Relaxed crystal structures

Y3U2O10 (C2/m), relaxed in r2SCAN+rVV10:
{"group": "C2/m", "cell": {"a": 11.663, "b": 5.311, "c": 8.284, "beta": 133.2}, "sites": [["Y", "2a", 0, 0, 0], ["Y", "4i", 0.3976, 0, 0.5965], ["U", "4i", 0.1973, 0, 0.7946], ["O", "4h", 0, 0.2346, 0.5], ["O", "8j", 0.1048, 0.2491, 0.8937], ["O", "8j", 0.204, 0.2573, 0.2913]]}

EuY2O4 (Fd-3m), relaxed in r2SCAN+rVV10:
{"group": "Fd-3m", "origin": 2, "cell": {"a": 9.702}, "sites": [["Eu", "8a", 0.125, 0.125, 0.125], ["Y", "16d", 0.5, 0.5, 0.5], ["O", "32e", 0.2656, 0.2656, 0.2656]]}

SrY2O4 (Fd-3m), no spin, relaxed in r2SCAN+rVV10:
{"group": "Fd-3m", "origin": 2, "cell": {"a": 9.753}, "sites": [["Sr", "8a", 0.125, 0.125, 0.125], ["Y", "16d", 0.5, 0.5, 0.5], ["O", "32e", 0.2668, 0.2668, 0.2668]]}

BaSrYWO6 (P-1), relaxed in r2SCAN+rVV10:
{"group": "P-1", "cell": {"a": 5.857, "b": 5.89, "c": 8.28, "alpha": 89.86, "beta": 89.78, "gamma": 90.4}, "sites": [["Ba", "2i", 0.0115, 0.4961, 0.2485], ["Sr", "2i", 0.4851, 1.0014, 0.7508], ["Y", "1a", 0, 0, 0], ["Y", "1h", 0.5, 0.5, 0.5], ["W", "1b", 0, 0, 0.5], ["W", "1e", 0.5, 0.5, 0], ["O", "2i", 0.0318, 0.0415, 0.7331], ["O", "2i", 0.2177, 0.7502, 0.5115], ["O", "2i", 0.2471, 0.7185, 0.9827], ["O", "2i", 0.2576, 0.2101, 0.4628], ["O", "2i", 0.2903, 0.2412, 0.0358], ["O", "2i", 0.5202, 0.5577, 0.2348]]}

Y3U2O10 (C2/m), relaxed in r2SCAN:
{"group": "C2/m", "cell": {"a": 11.684, "b": 5.325, "c": 8.301, "beta": 133.09}, "sites": [["Y", "2a", 0, 0, 0], ["Y", "4i", 0.3977, 0, 0.5964], ["U", "4i", 0.1969, 0, 0.7942], ["O", "4h", 0, 0.2344, 0.5], ["O", "8j", 0.1048, 0.2487, 0.8932], ["O", "8j", 0.2042, 0.2576, 0.2911]]}

YCr(BO3)2 (R-3), relaxed in r2SCAN+rVV10:
{"group": "R-3", "cell": {"a": 4.76, "c": 15.433}, "sites": [["Y", "3a", 0, 0, 0], ["Cr", "3b", 0, 0, 0.5], ["B", "6c", 0, 0, 0.2396], ["O", "18f", 0.0307, 0.303, 0.2428]]}

YMoO3 (Pnma), relaxed in r2SCAN+rVV10:
{"group": "Pnma", "cell": {"a": 5.816, "b": 7.723, "c": 5.358}, "sites": [["Y", "4c", 0.0732, 0.25, 0.4773], ["Mo", "4a", 0, 0, 0], ["O", "4c", 0.4362, 0.25, 0.6373], ["O", "8d", 0.1928, 0.5626, 0.6823]]}

Y2W2O7 (Cm), relaxed in r2SCAN+rVV10:
{"group": "Cm", "cell": {"a": 12.176, "b": 7.07, "c": 7.354, "beta": 124.04}, "sites": [["Y", "2a", 0, 0, 0], ["Y", "2a", 0.0015, 0, 0.509], ["Y", "4b", 0.247, 0.2535, 0.4932], ["W", "2a", 0.4829, 0, 0.0259], ["W", "2a", 0.5114, 0, 0.5443], ["W", "4b", 0.2678, 0.229, 0.0241], ["O", "2a", 0.1204, 0, 0.3709], ["O", "2a", 0.1511, 0, 0.9034], ["O", "2a", 0.4187, 0, 0.6844], ["O", "2a", 0.5879, 0, 0.3628], ["O", "2a", 0.83, 0, 0.0909], ["O", "2a", 0.8754, 0, 0.6277], ["O", "4b", 0.1288, 0.2922, 0.1044], ["O", "4b", 0.1299, 0.2872, 0.688], ["O", "4b", 0.3682, 0.2284, 0.8816], ["O", "4b", 0.3831, 0.209, 0.3598]]}

Y2Ti2O7 (Fd-3m), no spin, relaxed in r2SCAN+rVV10:
{"group": "Fd-3m", "origin": 2, "cell": {"a": 10.072}, "sites": [["Y", "16d", 0.5, 0.5, 0.5], ["Ti", "16c", 0, 0, 0], ["O", "48f", 0.3298, 0.125, 0.125], ["O", "8b", 0.375, 0.375, 0.375]]}

Y2FeCrO6 (P21/c), relaxed in r2SCAN+rVV10:
{"group": "P2_1/c", "cell": {"a": 5.239, "b": 5.554, "c": 9.18, "beta": 124.73}, "sites": [["Y", "4e", 0.2683, 0.0693, 0.7498], ["Fe", "2a", 0, 0, 0], ["Cr", "2d", 0.5, 0, 0.5], ["O", "4e", 0.1438, 0.0371, 0.2526], ["O", "4e", 0.2499, 0.6942, 0.0551], ["O", "4e", 0.3676, 0.1995, 0.0561]]}

YCrO3 (Pnma), relaxed in r2SCAN+rVV10:
{"group": "Pnma", "cell": {"a": 5.515, "b": 7.516, "c": 5.223}, "sites": [["Y", "4c", 0.0677, 0.25, 0.4822], ["Cr", "4a", 0, 0, 0], ["O", "4c", 0.4656, 0.25, 0.605], ["O", "8d", 0.1985, 0.5535, 0.6933]]}
